Relaxed structures: Co(0001) on TiN(110) (rock salt structure)

The metal film is strained to fit the substrate, and the learned potential PET-MAD placed it. DFT then relaxed the substrate's upper half and the film's two nearest planes, with the rest of the film rigid.

The strained film alone (48 Co atoms), relaxed in r2SCAN+rVV10:
48
Lattice="-5.9753 4.2251 0 -2.9876 -8.4503 0 0 0 26.2285" pbc="T T F"
Co -3.854 -5.622 15.197
Co -5.846 -4.213 15.197
Co -3.605 -3.157 15.197
Co -7.837 -2.805 15.197
Co -1.364 -2.101 15.197
Co -5.596 -1.749 15.197
Co -3.356 -0.692 15.197
Co -7.588 -0.34 15.197
Co -1.115 0.364 15.197
Co -5.348 0.716 15.197
Co -3.107 1.772 15.197
Co -5.099 3.181 15.197
Co -4.675 -6.784 17.122
Co -2.434 -5.728 17.122
Co -6.667 -5.376 17.122
Co -4.426 -4.32 17.122
Co -8.659 -3.968 17.122
Co -2.186 -3.263 17.122
Co -6.418 -2.911 17.122
Co -4.177 -1.855 17.122
Co -1.937 -0.799 17.122
Co -6.169 -0.446 17.122
Co -3.928 0.61 17.122
Co -5.92 2.018 17.122
Co -3.86 -5.625 19.168
Co -1.619 -4.569 19.168
Co -5.852 -4.217 19.168
Co -3.611 -3.161 19.168
Co -7.844 -2.808 19.168
Co -1.371 -2.104 19.168
Co -5.603 -1.752 19.168
Co -3.362 -0.696 19.168
Co -1.121 0.36 19.168
Co -5.354 0.713 19.168
Co -3.113 1.769 19.168
Co -5.105 3.177 19.168
Co -4.69 -6.799 21.172
Co -2.449 -5.743 21.172
Co -6.682 -5.391 21.172
Co -4.441 -4.334 21.172
Co -8.674 -3.982 21.172
Co -2.2 -3.278 21.172
Co -6.433 -2.926 21.172
Co -4.192 -1.869 21.172
Co -1.951 -0.813 21.172
Co -6.184 -0.461 21.172
Co -3.943 0.595 21.172
Co -5.935 2.003 21.172

The substrate's slab alone (30 N and 30 Ti atoms), relaxed in r2SCAN+rVV10:
60
Lattice="-5.9753 4.2251 0 -2.9876 -8.4503 0 0 0 26.2285" pbc="T T F"
N -7.469 -4.224 5.5
N -4.482 -4.224 5.5
N -1.494 -4.224 5.5
N -4.482 0.001 5.5
N -1.494 0.001 5.5
Ti -4.482 -6.338 5.639
Ti -7.469 -2.113 5.639
Ti -4.482 -2.113 5.639
Ti -1.494 -2.113 5.639
Ti -4.482 2.112 5.639
N -2.988 -6.338 6.949
Ti -5.976 -4.225 6.86
Ti -2.989 -4.225 6.86
N -5.975 -2.113 6.949
N -2.988 -2.113 6.949
Ti -5.976 0 6.86
Ti -2.989 0 6.86
Ti -0.001 0 6.86
N -5.975 2.112 6.949
N -2.988 2.112 6.949
Ti -4.481 -6.338 8.447
N -7.469 -4.225 8.447
N -4.481 -4.225 8.447
N -1.494 -4.225 8.447
Ti -7.469 -2.113 8.447
Ti -4.481 -2.113 8.447
Ti -1.494 -2.112 8.447
N -4.481 0 8.447
N -1.494 0 8.447
Ti -4.481 2.113 8.447
N -2.987 -6.338 9.946
N -5.975 -2.112 9.946
N -2.988 -2.113 9.946
N -5.975 2.113 9.946
N -2.988 2.112 9.946
Ti -5.975 -4.225 9.971
Ti -2.988 -4.225 9.971
Ti -5.975 0.001 9.972
Ti -2.987 -0.001 9.971
Ti 0 0 9.97
Ti -4.481 -6.337 11.543
N -7.469 -4.225 11.459
N -4.482 -4.225 11.459
N -1.494 -4.225 11.459
Ti -7.469 -2.112 11.542
Ti -4.481 -2.113 11.543
Ti -1.495 -2.112 11.542
N -4.481 0 11.459
N -1.493 0 11.46
Ti -4.482 2.113 11.543
Ti -2.987 -8.45 12.769
Ti -5.974 -4.226 12.765
Ti -2.986 -4.225 12.771
Ti -5.977 -0.002 12.769
Ti -2.988 0.001 12.766
N -2.987 -6.338 12.905
N -5.975 -2.112 12.902
N -2.988 -2.112 12.903
N -5.972 2.115 12.905
N -2.987 2.113 12.903
